Relaxed surfaces of Ti5As3 (Pnma)

Miller indices refer to the conventional cell with roughly a = 9.8 Å, b = 7.7 Å, c = 6.7 Å. A slab's termination, or an adsorbate's site, needn't be the most stable one. Unless it was free, the lattice is the bulk crystal's, which may come from another functional.

A (011) slab (24 As and 40 Ti atoms), relaxed in r2SCAN:
64
Lattice="9.8054 0 0 0 10.2584 0 0 0 24.0451" pbc="T T F"
As 3.183 3.844 7.386
As 1.72 8.974 7.386
As 9.538 1.926 7.585
As 5.17 7.055 7.585
Ti 2.145 1.429 7.672
Ti 2.757 6.559 7.672
Ti 4.859 2.04 8.185
Ti 0.685 4.21 8.199
Ti 0.044 7.17 8.185
Ti 4.217 9.339 8.199
Ti 5.469 4.764 8.729
Ti 9.239 9.893 8.729
As 6.617 0.233 8.939
As 8.091 5.362 8.939
Ti 7.735 2.732 9.085
Ti 6.973 7.861 9.085
As 3.208 1.058 9.891
As 1.695 6.188 9.891
Ti 2.819 3.659 10.005
Ti 2.084 8.788 10.005
Ti 0.598 1.909 10.16
Ti 4.305 7.038 10.16
Ti 5.533 2.389 10.776
Ti 9.175 7.518 10.776
Ti 9.803 4.51 10.864
Ti 4.905 9.639 10.864
As 4.698 4.791 11.193
As 0.205 9.921 11.193
Ti 7.534 0.007 11.555
As 8.099 2.661 11.628
Ti 7.174 5.136 11.555
As 6.609 7.79 11.628
As 1.706 3.174 12.417
As 3.196 8.303 12.417
Ti 2.632 0.698 12.49
Ti 2.271 5.827 12.49
As 5.108 1.043 12.852
As 9.6 6.172 12.852
Ti 0.003 1.324 13.181
Ti 4.9 6.453 13.181
Ti 4.272 3.446 13.269
Ti 0.631 8.575 13.269
Ti 9.208 3.925 13.885
Ti 5.501 9.054 13.885
Ti 6.986 2.176 14.04
Ti 7.722 7.305 14.04
As 6.597 4.776 14.154
As 8.111 9.905 14.154
Ti 2.07 3.103 14.96
Ti 2.832 8.232 14.96
As 1.715 0.472 15.106
As 3.188 5.602 15.106
Ti 4.336 1.07 15.316
Ti 0.566 6.2 15.316
Ti 9.12 1.625 15.846
Ti 5.588 6.754 15.846
Ti 4.946 3.794 15.86
Ti 9.762 8.923 15.86
Ti 7.66 4.405 16.373
Ti 7.048 9.534 16.373
As 0.268 3.909 16.46
As 4.635 9.038 16.46
As 6.622 1.99 16.659
As 8.086 7.119 16.659

A (011) slab with Cl added as an adsorbate (24 As, 1 Cl and 40 Ti atoms), relaxed in r2SCAN with the first 32 atoms held:
65
Lattice="9.8054 0 0 0 10.2584 0 0 0 24.0451" pbc="T T F"
As 3.183 3.844 6.136
As 1.72 8.974 6.136
As 9.538 1.926 6.335
As 5.17 7.055 6.335
Ti 2.145 1.429 6.422
Ti 2.757 6.559 6.422
Ti 4.859 2.04 6.935
Ti 0.685 4.21 6.949
Ti 0.044 7.17 6.935
Ti 4.217 9.339 6.949
Ti 5.469 4.764 7.479
Ti 9.239 9.893 7.479
As 6.617 0.233 7.689
As 8.091 5.362 7.689
Ti 7.735 2.732 7.835
Ti 6.973 7.861 7.835
As 3.208 1.058 8.641
As 1.695 6.188 8.641
Ti 2.819 3.659 8.755
Ti 2.084 8.788 8.755
Ti 0.598 1.909 8.91
Ti 4.305 7.038 8.91
Ti 5.533 2.389 9.526
Ti 9.175 7.518 9.526
Ti 9.803 4.51 9.614
Ti 4.905 9.639 9.614
As 4.698 4.791 9.943
As 0.205 9.921 9.943
Ti 7.534 0.007 10.305
Ti 7.174 5.136 10.305
As 8.099 2.661 10.378
As 6.609 7.79 10.378
Ti 2.628 0.696 11.239
As 1.709 3.175 11.165
Ti 2.265 5.831 11.236
As 3.198 8.303 11.162
As 5.093 1.05 11.601
As 9.587 6.159 11.604
Ti 0.008 1.333 11.931
Ti 4.905 6.452 11.942
Ti 4.279 3.452 12.032
Ti 0.627 8.565 12.005
Ti 5.504 9.063 12.61
Ti 9.191 3.916 12.66
Ti 6.976 2.165 12.769
Ti 7.715 7.315 12.779
As 6.593 4.767 12.94
As 8.115 9.904 12.883
Ti 2.062 3.104 13.713
Ti 2.838 8.226 13.698
As 3.166 5.6 13.805
As 1.725 0.482 13.86
Ti 4.351 1.063 14.076
Ti 0.56 6.197 14.056
Ti 9.116 1.635 14.585
Ti 9.777 8.943 14.585
Ti 4.898 3.807 14.657
Ti 5.563 6.728 14.676
Ti 7.041 9.516 15.09
As 0.259 3.914 15.227
Ti 7.635 4.394 15.205
As 4.634 9.019 15.2
As 6.619 1.923 15.36
As 8.15 7.142 15.381
Cl 5.613 5.11 16.6

A (010) slab (24 As and 40 Ti atoms), relaxed in r2SCAN:
64
Lattice="6.7368 0 0 0 9.8054 0 0 0 30.026" pbc="T T F"
As 2.685 3.188 7.481
As 0.683 8.091 7.481
Ti 2.088 0.63 7.831
Ti 1.28 5.533 7.831
As 5.965 4.534 8.901
As 4.14 9.437 8.901
Ti 6.649 0.028 9.271
Ti 4.403 2.181 9.334
Ti 3.456 4.931 9.271
Ti 5.702 7.084 9.334
Ti 1.007 2.816 9.401
Ti 2.362 7.718 9.401
Ti 2.166 0.588 10.687
Ti 1.203 5.491 10.687
As 2.9 3.188 11.14
As 0.469 8.091 11.14
As 6.234 1.7 11.228
As 3.871 6.602 11.228
Ti 5.406 4.313 11.473
Ti 4.699 9.216 11.473
As 2.788 0.191 13.072
Ti 4.434 2.045 13.069
Ti 1.146 2.64 13.076
Ti 3.188 4.886 13.095
As 0.581 5.094 13.072
Ti 5.672 6.947 13.069
Ti 2.223 7.543 13.076
Ti 0.181 9.789 13.095
Ti 5.408 4.297 14.607
Ti 4.698 9.2 14.607
As 6.252 1.721 14.939
As 3.853 6.624 14.939
As 2.883 3.182 15.087
As 0.485 8.084 15.087
Ti 2.039 0.605 15.419
Ti 1.329 5.508 15.419
Ti 6.556 0.017 16.931
Ti 3.549 4.919 16.931
Ti 4.514 2.262 16.95
Ti 1.065 2.858 16.957
As 6.156 4.711 16.954
Ti 5.591 7.165 16.95
Ti 2.303 7.761 16.957
As 3.949 9.614 16.954
Ti 2.038 0.59 18.553
Ti 1.331 5.492 18.553
As 2.866 3.203 18.798
As 0.503 8.106 18.798
As 6.268 1.714 18.886
As 3.837 6.617 18.886
Ti 5.534 4.315 19.339
Ti 4.571 9.217 19.339
Ti 4.375 2.087 20.625
Ti 5.73 6.99 20.625
Ti 1.035 2.721 20.692
Ti 2.333 7.624 20.692
Ti 3.281 4.874 20.755
Ti 0.087 9.777 20.755
As 2.597 0.369 21.125
As 0.772 5.271 21.125
Ti 5.457 4.273 22.195
Ti 4.649 9.175 22.195
As 6.054 1.714 22.545
As 4.051 6.617 22.545

A (010) slab with Cl added as an adsorbate (24 As, 1 Cl and 40 Ti atoms), relaxed in r2SCAN with the first 32 atoms held:
65
Lattice="6.7368 0 0 0 9.8054 0 0 0 30.026" pbc="T T F"
As 2.685 3.188 6.231
As 0.683 8.091 6.231
Ti 2.088 0.63 6.581
Ti 1.28 5.533 6.581
As 5.965 4.534 7.651
As 4.14 9.437 7.651
Ti 6.649 0.028 8.021
Ti 3.456 4.931 8.021
Ti 4.403 2.181 8.084
Ti 5.702 7.084 8.084
Ti 1.007 2.816 8.151
Ti 2.362 7.718 8.151
Ti 2.166 0.588 9.437
Ti 1.203 5.491 9.437
As 2.9 3.188 9.89
As 0.469 8.091 9.89
As 6.234 1.7 9.978
As 3.871 6.602 9.978
Ti 5.406 4.313 10.223
Ti 4.699 9.216 10.223
As 2.788 0.191 11.822
Ti 4.434 2.045 11.819
Ti 1.146 2.64 11.826
Ti 3.188 4.886 11.845
As 0.581 5.094 11.822
Ti 5.672 6.947 11.819
Ti 2.223 7.543 11.826
Ti 0.181 9.789 11.845
Ti 5.408 4.297 13.357
Ti 4.698 9.2 13.357
As 6.252 1.721 13.689
As 3.853 6.624 13.689
As 2.887 3.184 13.838
As 0.482 8.087 13.835
Ti 2.029 0.611 14.162
Ti 1.33 5.506 14.172
Ti 6.552 0.022 15.677
Ti 4.525 2.279 15.718
Ti 1.08 2.866 15.709
As 6.158 4.705 15.714
Ti 3.549 4.912 15.688
Ti 5.594 7.156 15.697
Ti 2.311 7.762 15.686
As 3.939 9.635 15.69
Ti 2.045 0.596 17.297
Ti 1.328 5.492 17.322
As 0.505 8.1 17.522
As 6.284 1.713 17.642
As 2.864 3.199 17.572
As 3.832 6.637 17.613
Ti 5.483 4.29 18.096
Ti 4.587 9.224 18.056
Ti 5.719 7.008 19.342
Ti 4.407 1.997 19.389
Ti 2.311 7.581 19.422
Ti 1.041 2.731 19.505
Ti 3.222 4.937 19.488
Ti 0.115 9.78 19.482
As 2.636 0.254 19.82
As 0.671 5.267 19.86
Ti 5.336 4.269 20.938
Ti 4.697 9.186 20.936
As 6.126 1.655 21.305
Cl 3.07 3.244 21.275
As 4.075 6.685 21.276

A (010) slab with Cl added as an adsorbate (24 As, 1 Cl and 40 Ti atoms), relaxed in r2SCAN with the first 32 atoms held:
65
Lattice="6.7368 0 0 0 9.8054 0 0 0 30.026" pbc="T T F"
As 2.685 3.188 6.231
As 0.683 8.091 6.231
Ti 2.088 0.63 6.581
Ti 1.28 5.533 6.581
As 5.965 4.534 7.651
As 4.14 9.437 7.651
Ti 6.649 0.028 8.021
Ti 3.456 4.931 8.021
Ti 4.403 2.181 8.084
Ti 5.702 7.084 8.084
Ti 1.007 2.816 8.151
Ti 2.362 7.718 8.151
Ti 2.166 0.588 9.437
Ti 1.203 5.491 9.437
As 2.9 3.188 9.89
As 0.469 8.091 9.89
As 6.234 1.7 9.978
As 3.871 6.602 9.978
Ti 5.406 4.313 10.223
Ti 4.699 9.216 10.223
As 2.788 0.191 11.822
Ti 4.434 2.045 11.819
Ti 1.146 2.64 11.826
Ti 3.188 4.886 11.845
As 0.581 5.094 11.822
Ti 5.672 6.947 11.819
Ti 2.223 7.543 11.826
Ti 0.181 9.789 11.845
Ti 5.408 4.297 13.357
Ti 4.698 9.2 13.357
As 6.252 1.721 13.689
As 3.853 6.624 13.689
As 2.881 3.18 13.839
As 0.487 8.086 13.839
Ti 2.039 0.605 14.17
Ti 1.326 5.509 14.172
Ti 6.555 0.018 15.685
Ti 4.517 2.273 15.706
Ti 1.082 2.859 15.732
As 6.16 4.705 15.702
Ti 3.555 4.916 15.679
Ti 5.59 7.16 15.695
Ti 2.305 7.751 15.711
As 3.949 9.615 15.699
Ti 2.046 0.594 17.293
Ti 1.323 5.489 17.307
As 0.499 8.1 17.542
As 6.271 1.719 17.643
As 2.888 3.224 17.577
As 3.838 6.601 17.645
Ti 5.516 4.323 18.085
Ti 4.581 9.223 18.077
Ti 4.391 2.095 19.395
Ti 1.061 2.709 19.442
Ti 5.727 6.987 19.369
Ti 2.323 7.626 19.424
Ti 0.098 9.772 19.488
Ti 3.293 4.882 19.578
As 2.607 0.371 19.859
As 0.761 5.26 19.868
Ti 4.647 9.186 20.957
Ti 5.565 4.275 21.19
As 4.002 6.698 21.25
As 6.098 1.675 21.257
Cl 5.78 4.55 23.394
